Relaxed point defects in YAsO4 (I41/amd)

Each is one defect in a periodic cell, named by the atoms that it adds and removes. Nearby atoms may have rearranged, and its site needn't be the most stable one. Unless it was free, the lattice is the bulk crystal's, which may come from another functional.

One O vacancy (As12O47Y12), relaxed in r2SCAN:
71
Lattice="-7.0673 7.0673 0 3.5336 -3.5336 -9.445 -17.6682 3.5336 3.1483" pbc="T T T"
As 0.007 -1.804 -8.667
Y -3.529 1.625 -8.672
O -3.521 -0.547 -8.192
O -7.05 -0.506 -7.558
O -0.007 -0.513 -7.584
O -7.052 3.985 -7.567
Y -7.08 1.735 -7.084
As -10.584 5.237 -7.087
O -4.803 1.766 -6.654
O -2.262 1.773 -6.654
O -11.912 1.687 -6.613
O -9.338 1.737 -6.624
O -18.953 5.274 -6.01
O -16.386 5.258 -6.006
O -11.873 5.252 -6.002
O -9.299 5.257 -5.998
As -10.618 1.732 -5.526
As -3.533 1.749 -5.534
Y -14.13 5.193 -5.506
Y -7.007 5.276 -5.511
O -14.142 2.919 -5.071
O -7.064 0.44 -5.047
O -7.065 3.015 -5.036
O -3.531 0.455 -4.455
O -10.62 0.451 -4.431
O -10.602 3.023 -4.442
O -3.54 3.017 -4.43
As -14.142 1.5 -4.016
Y -17.653 5.269 -3.961
As -7.078 1.722 -3.948
Y -10.588 5.269 -3.947
O -15.41 5.259 -3.472
O -12.844 5.259 -3.474
O -8.341 5.33 -3.431
O -5.781 5.332 -3.417
O -8.361 1.73 -2.854
O -5.792 1.73 -2.851
O -15.412 1.777 -2.831
O -12.866 1.776 -2.844
Y -10.657 1.749 -2.387
Y -3.543 1.739 -2.379
As -14.125 5.262 -2.378
As -7.066 5.322 -2.33
O -17.684 4.001 -1.911
O -10.585 4.001 -1.896
O -17.673 6.563 -1.91
O -10.607 6.56 -1.899
O -14.129 4.009 -1.254
O -7.068 4.002 -1.268
O -14.127 6.553 -1.289
O -7.071 6.577 -1.173
Y -14.132 1.759 -0.862
Y -7.072 1.717 -0.817
As -17.674 5.283 -0.818
As -10.593 5.281 -0.799
O -4.808 1.734 -0.322
O -2.235 1.685 -0.313
O -11.883 1.764 -0.317
O -9.314 1.76 -0.33
O -18.954 5.285 0.286
O -16.394 5.285 0.285
O -11.872 5.275 0.302
O -9.308 5.284 0.3
As -10.595 1.775 0.764
Y -14.133 5.254 0.768
O -21.196 7.51 1.249
O -14.136 7.502 1.25
O -14.122 3.017 1.25
O -17.662 7.543 1.846
Y -17.675 5.362 2.305
As -21.198 8.798 2.335
